Relaxed point defects in Pb4SrSe5 (I4/m)

Each is one defect in a periodic cell, named by the atoms that it adds and removes. Nearby atoms may have rearranged, and its site needn't be the most stable one. Unless it was free, the lattice is the bulk crystal's, which may come from another functional.

One Se vacancy (Pb20Se24Sr5, charge +2), loosely relaxed in r2SCAN+rVV10:
49
Lattice="0 9.7527 0 -9.7527 0 0 -4.8763 4.8763 15.3978" pbc="T T T"
Se -2.977 0.947 0.006
Pb -2.048 3.969 0.001
Se -0.998 6.781 0.002
Se -9.752 9.778 3.041
Se -5.881 1.935 3.053
Se -1.951 3.904 3.064
Sr -4.885 4.877 3.109
Se -7.814 5.873 3.08
Pb -10.736 6.805 3.149
Se -3.869 7.815 3.077
Pb -8.766 2.97 3.225
Pb -6.849 8.803 3.151
Pb -2.9 10.731 3.162
Se -8.749 2.931 6.066
Pb -3.885 7.829 6.112
Sr -9.756 9.74 6.14
Pb -2.007 3.93 6.16
Se -4.884 4.877 6.167
Pb -7.761 5.882 6.154
Se -10.771 6.809 6.179
Se -6.815 8.77 6.157
Se -2.937 10.72 6.173
Pb -5.838 11.686 6.161
Se -11.694 3.894 9.219
Sr -4.884 4.866 9.243
Se -7.818 5.845 9.234
Pb -10.71 6.809 9.231
Pb -6.884 8.803 9.232
Se -9.762 9.755 9.219
Pb -12.645 10.757 9.227
Se -5.897 11.685 9.222
Pb -8.767 2.945 9.277
Se -3.873 7.811 9.317
Pb -11.725 3.91 12.24
Pb -7.766 5.847 12.223
Pb -3.882 7.85 12.159
Pb -5.866 11.665 12.248
Se -4.872 4.889 12.339
Se -10.761 6.798 12.346
Se -6.831 8.773 12.311
Sr -9.761 9.743 12.283
Se -12.692 10.735 12.326
Se -8.745 12.682 12.307
Pb -10.528 6.771 15.393
Se -9.658 9.686 15.394
Pb -12.668 10.822 15.392
Pb -8.759 12.703 15.393
Se -11.735 13.5 15.394
Sr -4.91 14.51 15.386

One Se vacancy (Pb20Se24Sr5, charge -2, atomic moments summing to 0.9 μB), loosely relaxed in r2SCAN+rVV10:
49
Lattice="0 9.7527 0 -9.7527 0 0 -4.8763 4.8763 15.3978" pbc="T T T"
Pb -6.069 2.069 0.011
Pb -8.14 4.819 0.034
Pb -3.911 7.8 0.003
Pb -8.747 2.991 2.833
Pb -2.908 0.979 3.011
Sr -4.886 4.897 3.03
Pb -0.981 6.804 3.03
Pb -6.839 8.786 2.985
Se -9.744 9.762 3.049
Se -5.88 1.952 3.099
Se -1.953 3.921 3.092
Se -7.823 5.857 3.095
Se -3.869 7.827 3.078
Pb -1.954 3.908 6.141
Se -4.865 4.895 6.148
Pb -7.779 5.855 6.119
Se -6.819 8.801 6.148
Sr -9.741 9.778 6.135
Se -2.918 10.751 6.108
Pb -5.872 11.687 6.147
Se -8.741 2.957 6.165
Se -10.758 6.842 6.152
Pb -3.877 7.847 6.19
Pb -8.754 2.971 9.204
Se -11.694 3.939 9.246
Sr -4.864 4.917 9.248
Se -7.795 5.88 9.241
Se -3.846 7.84 9.235
Pb -6.826 8.79 9.242
Se -9.732 9.776 9.235
Se -5.875 11.728 9.242
Pb -10.744 6.812 9.255
Pb -12.646 10.726 9.286
Se -4.862 4.88 12.328
Se -10.745 6.825 12.31
Se -6.817 8.782 12.294
Se -12.677 10.727 12.268
Se -8.738 12.698 12.317
Pb -7.782 5.85 12.376
Sr -9.747 9.768 12.354
Pb -5.841 11.682 12.367
Pb -11.714 13.667 12.402
Pb -13.6 7.878 12.583
Se -7.752 5.854 15.376
Pb -6.701 8.749 15.369
Se -9.662 9.769 15.391
Se -5.91 11.731 15.394
Se -11.667 13.806 15.391
Sr -14.611 14.584 15.384

One Se vacancy (Pb20Se24Sr5, charge +1, atomic moments summing to 0.3 μB), relaxed in r2SCAN+rVV10:
49
Lattice="0 9.7527 0 -9.7527 0 0 -4.8763 4.8763 15.3978" pbc="T T T"
Se -2.998 0.97 0.003
Pb -5.789 1.921 0.002
Se -4.787 4.797 -0.001
Pb -7.842 5.793 0.003
Pb -3.919 7.815 0.003
Se -6.838 8.62 0
Se -9.751 9.766 3.049
Se -5.877 1.929 3.06
Pb -8.767 2.974 3.083
Se -1.938 3.902 3.073
Sr -4.874 4.871 3.088
Se -7.808 5.865 3.083
Pb -10.734 6.807 3.12
Se -3.864 7.811 3.083
Pb -6.845 8.793 3.114
Pb -2.902 10.73 3.114
Se -8.752 2.941 6.051
Pb -3.888 7.837 6.148
Sr -9.752 9.753 6.142
Pb -1.987 3.925 6.154
Se -4.883 4.88 6.164
Pb -7.772 5.868 6.152
Se -10.772 6.821 6.166
Se -6.818 8.776 6.16
Se -2.936 10.731 6.169
Pb -5.858 11.686 6.155
Pb -8.769 2.94 9.244
Se -11.691 3.892 9.226
Sr -4.876 4.873 9.248
Se -7.813 5.847 9.237
Pb -10.723 6.805 9.238
Pb -6.864 8.797 9.233
Se -9.757 9.753 9.23
Pb -12.651 10.739 9.231
Se -5.889 11.689 9.217
Se -3.864 7.812 9.331
Pb -11.722 3.91 12.28
Se -4.872 4.887 12.336
Pb -7.771 5.847 12.266
Se -10.76 6.804 12.327
Pb -13.627 7.866 12.289
Se -6.827 8.783 12.31
Sr -9.759 9.749 12.309
Se -12.69 10.736 12.325
Pb -5.867 11.683 12.274
Se -8.747 12.69 12.303
Pb -6.817 8.827 15.386
Se -5.844 11.696 15.383
Sr -4.893 14.584 15.388

One Se vacancy (Pb20Se24Sr5, charge -1, atomic moments summing to 0.4 μB), relaxed in r2SCAN+rVV10:
49
Lattice="0 9.7527 0 -9.7527 0 0 -4.8763 4.8763 15.3978" pbc="T T T"
Pb -1.951 3.886 0.038
Se -4.846 4.815 0.001
Pb -3.962 7.843 0.006
Pb -7.968 5.418 0.055
Pb -8.781 3.044 2.861
Pb -2.904 0.98 3.026
Pb -6.842 8.816 3.045
Se -9.744 9.767 3.039
Se -5.914 1.955 3.058
Se -1.967 3.919 3.093
Sr -4.887 4.884 3.066
Se -7.81 5.87 3.068
Pb -0.994 6.816 3.076
Se -3.864 7.823 3.066
Se -8.747 2.958 6.101
Sr -9.74 9.778 6.129
Se -2.921 10.748 6.14
Pb -5.876 11.691 6.132
Pb -1.963 3.906 6.167
Se -4.87 4.897 6.153
Pb -7.775 5.855 6.167
Se -10.753 6.841 6.156
Pb -3.879 7.841 6.203
Se -6.814 8.792 6.16
Pb -8.746 2.949 9.196
Se -11.682 3.909 9.239
Sr -4.853 4.894 9.243
Se -7.785 5.86 9.223
Pb -10.723 6.801 9.232
Se -9.724 9.759 9.227
Se -5.869 11.707 9.232
Se -3.834 7.822 9.28
Pb -6.815 8.788 9.258
Pb -12.641 10.708 9.252
Se -4.851 4.866 12.32
Se -10.721 6.81 12.297
Se -6.797 8.769 12.341
Sr -9.727 9.757 12.325
Se -12.673 10.704 12.32
Pb -5.855 11.659 12.312
Se -8.725 12.691 12.31
Pb -7.746 5.842 12.365
Pb -11.709 13.641 12.361
Pb -13.518 7.808 12.541
Pb -11.116 6.94 15.325
Se -7.777 5.823 15.387
Se -5.858 11.662 15.393
Se -11.656 13.684 15.385
Sr -14.617 14.544 15.374

One Se vacancy (Pb20Se24Sr5, charge -3, atomic moments summing to 0.5 μB), loosely relaxed in r2SCAN+rVV10:
49
Lattice="0 9.7527 0 -9.7527 0 0 -4.8763 4.8763 15.3978" pbc="T T T"
Pb -6.083 2.006 0.012
Se -1.08 6.939 0.005
Pb -3.88 7.812 0.007
Pb -8.696 2.946 2.869
Pb -2.893 0.981 3.011
Sr -4.905 4.903 3.021
Pb -10.689 6.782 2.977
Pb -6.828 8.749 2.977
Se -5.855 1.954 3.127
Se -1.977 3.925 3.097
Se -3.86 7.823 3.073
Se -9.737 9.742 3.062
Se -7.802 5.89 3.182
Pb -5.863 1.954 6.148
Pb -1.939 3.932 6.123
Pb -7.766 5.883 6.1
Se -10.744 6.871 6.144
Se -6.808 8.835 6.149
Sr -9.729 9.803 6.129
Se -2.898 10.783 6.064
Se -8.723 2.985 6.243
Se -4.848 4.925 6.152
Pb -3.853 7.863 6.168
Pb -8.735 2.997 9.231
Se -11.687 3.979 9.242
Se -3.843 7.87 9.165
Se -9.72 9.804 9.228
Sr -4.86 4.942 9.253
Se -7.786 5.913 9.286
Pb -10.739 6.836 9.256
Pb -6.817 8.815 9.259
Pb -12.64 10.763 9.292
Se -5.87 11.756 9.267
Se -12.648 10.792 12.186
Se -4.854 4.883 12.326
Se -10.709 6.854 12.291
Se -6.827 8.801 12.292
Se -8.723 12.715 12.332
Pb -7.778 5.867 12.38
Sr -9.755 9.798 12.355
Pb -5.795 11.687 12.42
Pb -11.691 13.65 12.398
Pb -13.57 7.828 12.523
Sr -14.584 4.923 15.391
Se -7.744 5.875 15.378
Pb -6.868 8.771 15.384
Pb -13.392 8.908 15.395
Se -9.646 9.81 15.386
Se -11.689 13.786 15.385

One Sr vacancy (Pb20Se25Sr4, charge -2), relaxed in r2SCAN+rVV10:
49
Lattice="0 9.7527 0 -9.7527 0 0 -4.8763 4.8763 15.3978" pbc="T T T"
Se -2.966 0.966 0.005
Pb -5.837 1.873 0.002
Se -8.752 3.006 -0.001
Pb -1.93 3.932 0.002
Se -4.873 4.873 0
Se -0.995 6.74 -0.001
Pb -2.819 0.955 2.971
Pb -8.775 2.882 2.974
Sr -4.873 4.876 3.049
Pb -0.968 6.878 2.97
Pb -6.92 8.805 2.969
Se -5.88 1.945 3.093
Se -1.944 3.902 3.087
Se -7.803 5.85 3.096
Se -3.867 7.808 3.083
Se -9.75 9.754 3.069
Pb -1.962 3.914 6.145
Se -4.876 4.876 6.146
Pb -7.788 5.844 6.142
Pb -3.885 7.841 6.139
Se -6.82 8.774 6.15
Sr -9.749 9.752 6.144
Pb -5.866 11.666 6.144
Se -8.739 2.939 6.152
Se -10.765 6.817 6.159
Se -2.931 10.729 6.16
Se -11.695 3.895 9.235
Se -7.806 5.851 9.245
Se -3.861 7.809 9.237
Se -9.751 9.748 9.25
Se -5.887 11.687 9.245
Pb -8.76 2.959 9.253
Sr -4.876 4.873 9.25
Pb -10.742 6.784 9.257
Pb -6.836 8.782 9.255
Pb -12.664 10.712 9.252
Se -4.875 4.87 12.327
Se -10.758 6.817 12.313
Se -6.82 8.773 12.299
Sr -9.749 9.75 12.347
Se -12.681 10.722 12.308
Se -8.743 12.68 12.303
Pb -7.705 5.821 12.428
Pb -13.656 7.751 12.425
Pb -5.849 11.745 12.422
Pb -11.804 13.671 12.427
Pb -12.69 10.691 15.395
Pb -8.783 12.75 15.394
Se -11.657 13.657 15.39

One Sr vacancy (Pb20Se25Sr4, charge -1, atomic moments summing to 0.7 μB), relaxed in r2SCAN+rVV10:
49
Lattice="0 9.7527 0 -9.7527 0 0 -4.8763 4.8763 15.3978" pbc="T T T"
Se -3.004 0.916 0.018
Pb -5.819 1.897 0.001
Pb -1.888 3.893 0.006
Se -4.875 4.874 -0.001
Se -1.052 6.701 0.003
Pb -8.776 2.868 3.008
Pb -0.966 6.868 3.001
Pb -6.914 8.793 3.02
Pb -2.827 10.7 3.002
Se -5.881 1.927 3.082
Se -1.937 3.897 3.062
Sr -4.873 4.866 3.06
Se -7.807 5.84 3.097
Se -3.861 7.804 3.066
Se -9.743 9.745 3.052
Pb -1.961 3.912 6.149
Pb -7.786 5.847 6.136
Pb -3.888 7.831 6.142
Se -6.809 8.78 6.143
Sr -9.746 9.752 6.141
Pb -5.859 11.677 6.143
Se -8.731 2.945 6.153
Se -4.872 4.876 6.151
Se -10.761 6.809 6.167
Se -2.931 10.724 6.179
Se -11.695 3.901 9.217
Se -3.864 7.816 9.228
Se -9.752 9.749 9.246
Pb -12.663 10.712 9.247
Se -5.894 11.68 9.243
Pb -8.767 2.948 9.252
Sr -4.879 4.875 9.256
Se -7.816 5.844 9.252
Pb -10.737 6.795 9.254
Pb -6.838 8.778 9.261
Se -4.883 4.879 12.344
Se -10.764 6.821 12.331
Se -6.817 8.784 12.299
Sr -9.751 9.758 12.336
Se -12.687 10.727 12.333
Se -8.743 12.697 12.314
Pb -11.798 3.926 12.395
Pb -7.71 5.832 12.377
Pb -13.658 7.758 12.393
Pb -5.848 11.757 12.389
Se -13.572 7.925 15.392
Pb -12.736 10.734 15.391
Pb -8.804 12.728 15.395
Se -11.619 13.708 15.377

One Pb vacancy (Pb19Se25Sr5, charge -2), relaxed in r2SCAN+rVV10:
49
Lattice="0 9.7527 0 -9.7527 0 0 -4.8763 4.8763 15.3978" pbc="T T T"
Pb -1.927 3.832 -0.001
Se -4.848 4.99 0.001
Pb -7.742 5.881 0.001
Pb -2.932 0.972 2.954
Pb -8.711 2.927 2.967
Sr -4.88 4.833 3.016
Pb -0.985 6.8 3.034
Pb -6.828 8.827 2.979
Se -5.89 1.917 3.117
Se -1.938 3.882 3.096
Se -7.801 5.831 3.087
Se -3.873 7.795 3.082
Se -9.757 9.737 3.081
Se -4.878 4.873 6.136
Pb -7.788 5.846 6.149
Se -10.764 6.813 6.113
Pb -3.88 7.83 6.147
Se -2.926 10.722 6.15
Pb -5.87 11.668 6.072
Se -8.753 2.929 6.158
Pb -1.963 3.902 6.152
Se -6.829 8.761 6.153
Sr -9.753 9.746 6.154
Pb -8.758 2.946 9.234
Se -11.706 3.878 9.242
Sr -4.88 4.865 9.231
Se -7.804 5.843 9.238
Se -3.877 7.799 9.229
Pb -6.835 8.773 9.244
Pb -12.663 10.712 9.242
Pb -10.743 6.791 9.324
Se -9.755 9.743 9.252
Se -5.894 11.684 9.28
Se -4.881 4.867 12.305
Se -10.763 6.799 12.278
Se -6.82 8.764 12.3
Se -12.683 10.716 12.303
Se -8.75 12.678 12.306
Pb -11.718 3.951 12.415
Pb -7.828 5.856 12.429
Pb -13.598 7.811 12.415
Sr -9.759 9.716 12.377
Pb -5.867 11.68 12.359
Sr -14.618 4.895 15.392
Se -7.79 5.906 15.393
Se -13.658 7.806 15.39
Se -5.871 11.712 15.394
Pb -8.792 12.656 15.388
Se -11.71 13.615 15.393

One interstitial Se atom (Pb20Se26Sr5, charge -2), loosely relaxed in r2SCAN+rVV10:
51
Lattice="0 9.7527 0 -9.7527 0 0 -4.8763 4.8763 15.3978" pbc="T T T"
Sr 0 0.012 -0.001
Pb -1.958 3.932 0.014
Se -4.884 4.887 0.005
Pb -7.789 5.848 0.016
Se -8.742 2.944 0.139
Se -1.019 6.845 0.117
Pb -2.849 1.022 2.999
Se -5.861 1.906 2.979
Se -1.938 3.934 3.033
Se -3.891 7.822 2.973
Pb -6.918 8.719 2.994
Se -9.757 9.737 3.019
Pb -8.76 2.911 3.12
Sr -4.878 4.862 3.092
Se -7.828 5.764 3.082
Pb -1.004 6.819 3.111
Se -7.044 8.564 5.776
Se -2.738 10.984 5.806
Pb -5.8 1.969 6.017
Pb -3.971 7.749 5.978
Pb -11.629 3.939 6.148
Pb -7.864 5.831 6.15
Sr -9.765 9.764 6.127
Se -8.744 2.881 6.213
Se -4.888 4.876 6.186
Se -10.777 6.899 6.179
Se -4.86 9.732 7.711
Se -11.729 3.903 9.182
Se -7.763 5.86 9.211
Pb -10.734 6.768 9.233
Se -9.745 9.762 9.226
Pb -8.761 2.99 9.257
Sr -4.87 4.881 9.281
Pb -6.883 8.776 9.38
Pb -12.62 10.729 9.381
Se -3.675 7.585 9.63
Se -6.056 11.922 9.601
Pb -11.736 3.895 12.272
Pb -7.773 5.834 12.283
Se -10.698 6.788 12.33
Sr -9.764 9.738 12.314
Se -8.801 12.675 12.345
Se -4.876 4.856 12.377
Pb -13.604 7.74 12.412
Se -6.825 8.766 12.391
Se -12.709 10.68 12.435
Pb -5.906 11.721 12.399
Se -7.801 5.881 15.282
Se -11.701 13.664 15.252
Pb -10.732 6.802 15.378
Pb -8.772 12.721 15.371

One interstitial Se atom (Pb20Se26Sr5, charge -1, atomic moments summing to 0.6 μB), loosely relaxed in r2SCAN+rVV10:
51
Lattice="0 9.7527 0 -9.7527 0 0 -4.8763 4.8763 15.3978" pbc="T T T"
Se -8.749 2.928 0.021
Pb -1.967 3.887 0.024
Pb -7.78 5.829 -0.001
Pb -3.907 7.828 0.021
Se -1.028 6.82 0.16
Se -5.846 1.924 2.873
Pb -2.839 0.965 3.029
Se -7.805 5.788 3.031
Pb -6.857 8.718 3.032
Se -9.725 9.732 3.031
Pb -8.763 2.921 3.055
Se -1.93 3.901 3.061
Sr -4.852 4.9 3.055
Pb -1.001 6.811 3.137
Se -3.859 7.831 3.114
Pb -5.851 2.171 5.838
Se -6.932 8.566 5.894
Se -2.759 10.838 5.917
Pb -11.697 3.935 6.143
Se -4.839 4.963 6.143
Pb -7.862 5.847 6.115
Sr -9.703 9.719 6.116
Se -8.738 2.861 6.152
Se -10.791 6.848 6.175
Pb -3.98 8.017 6.221
Se -5.262 10.311 8.019
Se -11.756 3.847 9.203
Sr -4.844 4.956 9.234
Se -7.826 5.697 9.167
Pb -10.734 6.704 9.212
Se -9.641 9.621 9.218
Pb -8.806 12.637 9.232
Pb -12.495 10.686 9.277
Se -3.686 7.7 9.377
Pb -6.919 8.512 9.413
Se -6.081 12.099 9.784
Se -4.86 4.898 12.35
Pb -7.779 5.753 12.304
Se -10.722 6.777 12.262
Pb -13.59 7.756 12.336
Sr -9.745 9.717 12.308
Se -12.685 10.693 12.312
Pb -11.739 13.627 12.293
Se -6.814 8.748 12.37
Se -8.791 12.658 12.377
Pb -5.864 11.641 12.519
Se -7.8 5.851 15.295
Pb -10.733 6.789 15.319
Se -11.701 13.629 15.296
Se -9.757 9.749 15.382
Sr -14.624 14.624 15.388

One interstitial Sr atom (Pb20Se25Sr6, charge +2), relaxed in r2SCAN+rVV10:
51
Lattice="0 9.7527 0 -9.7527 0 0 -4.8763 4.8763 15.3978" pbc="T T T"
Se -8.748 2.947 0.026
Se -4.88 4.875 0.004
Se -1.008 6.805 0.036
Sr 0.001 9.751 -0.001
Pb -1.991 3.894 0.077
Pb -7.766 5.852 0.076
Pb -2.872 0.979 3.023
Se -5.913 1.97 3.015
Pb -8.835 2.937 2.999
Sr -4.875 4.875 3.007
Pb -10.671 6.806 2.997
Se -3.84 7.781 3.004
Pb -6.876 8.774 3.034
Se -1.957 3.895 3.083
Se -7.797 5.842 3.086
Se -9.753 9.746 3.061
Pb -6.092 2.227 5.777
Pb -3.66 7.531 5.766
Se -6.946 8.709 5.985
Se -2.836 10.788 5.986
Se -8.788 2.962 6.136
Pb -1.967 3.847 6.133
Se -4.881 4.876 6.107
Pb -7.793 5.902 6.121
Se -10.729 6.788 6.148
Sr -9.761 9.753 6.149
Sr -4.886 9.743 7.711
Se -11.68 3.913 9.248
Se -7.827 5.833 9.248
Pb -8.722 2.962 9.257
Sr -4.879 4.87 9.251
Pb -10.783 6.784 9.262
Se -9.749 9.751 9.297
Se -3.796 7.682 9.398
Se -5.958 11.807 9.407
Pb -7.137 8.549 9.635
Pb -12.362 10.938 9.623
Se -4.878 4.875 12.336
Se -10.753 6.831 12.316
Se -8.754 12.676 12.309
Pb -11.73 3.975 12.396
Pb -7.782 5.777 12.394
Pb -13.634 7.784 12.363
Se -6.847 8.744 12.396
Sr -9.754 9.754 12.399
Se -12.664 10.753 12.386
Pb -5.873 11.719 12.365
Pb -10.756 6.816 15.323
Pb -8.753 12.687 15.318
Se -7.817 5.852 15.36
Se -11.686 13.655 15.354

One interstitial Sr atom (Pb20Se25Sr6, charge +1, atomic moments summing to 0.4 μB), relaxed in r2SCAN+rVV10:
51
Lattice="0 9.7527 0 -9.7527 0 0 -4.8763 4.8763 15.3978" pbc="T T T"
Se -8.748 2.917 0.051
Pb -1.99 3.881 0.076
Pb -7.784 5.837 0.057
Se -1.013 6.802 0.067
Pb -2.885 0.988 3.024
Se -5.911 1.968 3.025
Pb -8.826 2.948 3.017
Sr -4.881 4.875 3.012
Pb -10.667 6.816 3.021
Se -3.849 7.782 3.005
Pb -6.869 8.779 3.029
Se -9.753 9.748 3.048
Se -1.962 3.905 3.081
Se -7.801 5.845 3.069
Pb -6.1 2.269 5.799
Pb -3.644 7.552 5.775
Se -6.939 8.687 5.969
Se -2.836 10.773 5.977
Pb -1.98 3.849 6.143
Se -4.874 4.906 6.094
Pb -7.793 5.888 6.126
Sr -9.752 9.739 6.135
Se -8.825 2.932 6.155
Se -10.716 6.79 6.17
Sr -4.91 9.765 7.732
Pb -8.724 2.946 9.245
Se -11.684 3.945 9.231
Sr -4.871 4.882 9.236
Se -7.822 5.797 9.209
Pb -10.771 6.798 9.268
Se -9.74 9.734 9.269
Se -3.79 7.695 9.425
Se -5.955 11.827 9.442
Pb -7.155 8.507 9.64
Pb -12.332 10.97 9.596
Se -4.878 4.878 12.325
Se -10.745 6.832 12.343
Se -8.763 12.681 12.309
Pb -11.727 3.969 12.378
Pb -7.785 5.791 12.375
Pb -13.626 7.797 12.381
Se -6.841 8.767 12.408
Sr -9.76 9.76 12.374
Se -12.67 10.75 12.384
Pb -5.857 11.72 12.383
Se -7.811 5.841 15.339
Pb -10.75 6.796 15.346
Pb -8.754 12.685 15.312
Se -11.695 13.633 15.334
Se -9.757 9.74 15.39
Sr -4.876 14.615 15.387

One interstitial Pb atom (Pb21Se25Sr5, charge +4), relaxed in r2SCAN+rVV10:
51
Lattice="0 9.7527 0 -9.7527 0 0 -4.8763 4.8763 15.3978" pbc="T T T"
Sr -0.014 0.01 0.005
Se -2.951 0.97 0.034
Se -8.749 2.953 0.009
Se -4.882 4.883 0.001
Pb -7.772 5.832 0.046
Pb -2.002 3.888 0.103
Se -1.013 6.807 0.079
Pb -6.819 8.731 2.892
Pb -2.899 0.969 3.021
Se -5.924 1.938 2.983
Pb -8.855 2.934 3.004
Sr -4.874 4.878 3.006
Pb -10.665 6.824 3.03
Se -3.823 7.803 3.006
Se -1.947 3.927 3.093
Se -7.807 5.831 3.089
Se -9.752 9.744 3.079
Pb -6.053 2.234 5.738
Pb -3.669 7.55 5.801
Se -6.861 8.73 5.786
Se -8.776 2.954 6.124
Pb -1.961 3.837 6.133
Se -4.849 4.863 6.113
Pb -7.779 5.858 6.121
Se -10.718 6.739 6.191
Sr -9.747 9.727 6.154
Se -2.92 10.714 6.168
Pb -5.082 9.736 7.7
Pb -8.736 2.939 9.245
Se -11.667 3.951 9.205
Sr -4.862 4.924 9.242
Se -7.839 5.818 9.291
Pb -10.754 6.79 9.256
Se -9.745 9.759 9.281
Se -3.788 7.863 9.375
Se -5.88 11.768 9.462
Pb -12.403 10.899 9.58
Pb -7.17 8.549 9.702
Pb -11.699 3.944 12.347
Se -4.854 4.896 12.323
Se -10.756 6.807 12.312
Se -8.735 12.691 12.301
Pb -7.793 5.767 12.403
Pb -13.648 7.797 12.407
Se -6.824 8.781 12.415
Sr -9.762 9.756 12.392
Se -12.683 10.752 12.402
Pb -5.852 11.714 12.446
Pb -10.74 6.84 15.301
Pb -8.751 12.677 15.322
Se -11.706 13.669 15.292

One interstitial Pb atom (Pb21Se25Sr5, charge +3, atomic moments summing to 0.7 μB), relaxed in r2SCAN+rVV10:
51
Lattice="0 9.7527 0 -9.7527 0 0 -4.8763 4.8763 15.3978" pbc="T T T"
Sr -0.012 0.002 0.002
Se -8.748 2.944 0.015
Se -4.881 4.875 0.002
Pb -1.997 3.891 0.079
Pb -7.769 5.838 0.069
Se -1.018 6.801 0.065
Pb -2.882 0.977 3.014
Se -5.912 1.954 3.01
Pb -8.841 2.948 2.997
Sr -4.871 4.882 3.007
Pb -10.663 6.823 3.021
Se -3.829 7.802 3.012
Pb -6.85 8.758 2.956
Se -1.946 3.924 3.078
Se -7.795 5.848 3.087
Se -9.744 9.756 3.074
Pb -6.063 2.23 5.769
Pb -3.665 7.535 5.798
Se -6.868 8.706 5.906
Se -8.774 2.95 6.131
Pb -1.951 3.856 6.119
Se -4.856 4.865 6.115
Pb -7.781 5.868 6.139
Se -2.843 10.764 6.058
Se -10.711 6.764 6.183
Sr -9.73 9.732 6.153
Pb -4.938 9.765 7.686
Se -11.695 3.922 9.215
Pb -8.76 2.961 9.253
Sr -4.887 4.879 9.252
Se -7.842 5.824 9.265
Pb -10.777 6.787 9.258
Se -9.767 9.751 9.285
Se -3.816 7.771 9.39
Se -5.961 11.76 9.442
Pb -7.147 8.574 9.629
Pb -12.401 10.908 9.605
Se -4.871 4.881 12.329
Se -10.759 6.815 12.319
Se -8.752 12.685 12.308
Pb -11.716 3.953 12.37
Pb -7.785 5.775 12.397
Pb -13.648 7.793 12.395
Se -6.833 8.763 12.386
Sr -9.758 9.754 12.392
Se -12.678 10.75 12.397
Pb -5.869 11.712 12.419
Pb -10.745 6.828 15.315
Pb -8.759 12.688 15.321
Se -11.699 13.654 15.328
Se -7.827 5.845 15.389

One interstitial Pb atom (Pb21Se25Sr5, charge +1, atomic moments summing to 0.5 μB), relaxed in r2SCAN+rVV10:
51
Lattice="0 9.7527 0 -9.7527 0 0 -4.8763 4.8763 15.3978" pbc="T T T"
Se -8.759 2.929 0.047
Pb -1.979 3.892 0.048
Se -4.883 4.869 0.011
Sr -0.008 9.742 0.009
Pb -7.781 5.844 0.07
Se -1.022 6.806 0.057
Pb -2.865 0.999 3.031
Se -5.888 1.958 3.015
Pb -8.823 2.946 3.014
Sr -4.864 4.885 3.037
Pb -10.675 6.834 3.029
Se -1.937 3.943 3.058
Se -7.786 5.851 3.06
Se -3.834 7.82 3.059
Pb -6.855 8.772 3.061
Se -9.731 9.765 3.064
Pb -6.131 2.3 5.823
Pb -3.643 7.435 5.887
Se -2.687 10.951 5.924
Se -6.96 8.577 6.031
Pb -11.686 3.953 6.127
Se -4.88 4.857 6.136
Se -8.87 2.909 6.18
Pb -7.805 5.821 6.159
Se -10.632 6.857 6.189
Sr -9.721 9.746 6.163
Pb -4.792 9.823 7.4
Se -7.834 5.828 9.237
Pb -8.762 2.95 9.264
Se -11.725 3.896 9.26
Sr -4.908 4.842 9.276
Pb -10.799 6.788 9.28
Se -9.777 9.741 9.299
Se -3.854 7.696 9.402
Se -6.003 11.747 9.428
Pb -7.055 8.626 9.492
Pb -12.459 10.866 9.562
Se -4.883 4.865 12.347
Se -10.751 6.815 12.325
Se -6.836 8.756 12.35
Se -8.77 12.675 12.346
Pb -11.726 3.945 12.379
Pb -7.784 5.794 12.368
Pb -13.646 7.768 12.351
Sr -9.753 9.743 12.381
Se -12.678 10.735 12.372
Pb -5.895 11.702 12.365
Se -7.82 5.854 15.335
Pb -10.759 6.802 15.352
Pb -8.766 12.692 15.362
Se -11.701 13.635 15.383

Se in place of one Sr atom (Pb20Se26Sr4, charge -2), relaxed in r2SCAN+rVV10:
50
Lattice="0 9.7527 0 -9.7527 0 0 -4.8763 4.8763 15.3978" pbc="T T T"
Se -0.801 7.192 -0.001
Se -6.61 8.568 -0.002
Se -3.638 0.496 0.1
Pb -8.834 2.868 3.03
Pb -10.695 6.891 2.981
Pb -6.9 8.744 3.019
Pb -2.847 10.65 2.976
Se -5.945 1.896 3.091
Se -1.973 3.916 3.074
Sr -4.91 4.802 3.053
Se -7.818 5.807 3.115
Se -3.867 7.734 3.109
Se -9.724 9.722 3.142
Se -8.729 2.924 6.142
Pb -1.939 3.906 6.119
Se -4.861 4.847 6.126
Pb -3.858 7.808 6.121
Se -6.798 8.748 6.146
Se -2.919 10.704 6.112
Pb -5.855 11.641 6.134
Pb -7.769 5.828 6.189
Se -10.739 6.798 6.178
Sr -9.733 9.734 6.176
Se -11.634 3.875 9.217
Sr -4.821 4.863 9.196
Se -3.811 7.806 9.225
Pb -12.619 10.719 9.239
Se -5.837 11.674 9.229
Pb -8.695 2.96 9.3
Se -7.747 5.84 9.29
Pb -10.675 6.768 9.282
Pb -6.805 8.774 9.267
Se -9.707 9.736 9.252
Se -4.702 4.857 12.208
Se -10.744 6.81 12.333
Pb -13.579 7.786 12.301
Se -6.763 8.843 12.276
Sr -9.71 9.706 12.332
Se -12.608 10.729 12.269
Se -8.648 12.638 12.309
Pb -5.753 11.799 12.416
Pb -11.635 13.648 12.385
Pb -7.425 5.895 12.621
Se -6.201 6.273 15.331
Se -13.79 8.097 15.35
Pb -11.113 6.761 15.384
Pb -6.778 9.099 15.396
Se -9.931 9.443 15.394
Pb -12.709 10.818 15.394
Pb -8.753 12.323 15.386
